Relaxed point defects in ScZr2N2 (Immm)

Each is one defect in a periodic cell, named by the atoms that it adds and removes. Nearby atoms may have rearranged, and its site needn't be the most stable one. Unless it was free, the lattice is the bulk crystal's, which may come from another functional.

One interstitial He atom (HeN6Sc3Zr6), relaxed in r2SCAN with the lattice free:
16
Lattice="-3.2707 4.5587 0 4.906 -6.8382 4.9585 3.2801 9.1246 -0.0001" pbc="T T T"
N 1.706 0.028 1.575
N 1.703 4.565 1.582
N 1.691 9.106 1.559
Zr 1.703 -2.303 1.835
Zr 1.69 2.317 1.772
Zr 1.719 6.847 1.756
Zr 0.068 -0.023 3.042
Zr 3.326 0.038 3.104
Zr 3.354 4.568 3.119
N 3.341 -2.251 3.301
N 3.338 2.285 3.293
N 3.326 6.827 3.317
He 3.134 -3.839 4.916
Sc 1.658 -2.199 4.917
Sc 5.014 -2.18 4.917
Sc 4.957 2.269 4.917
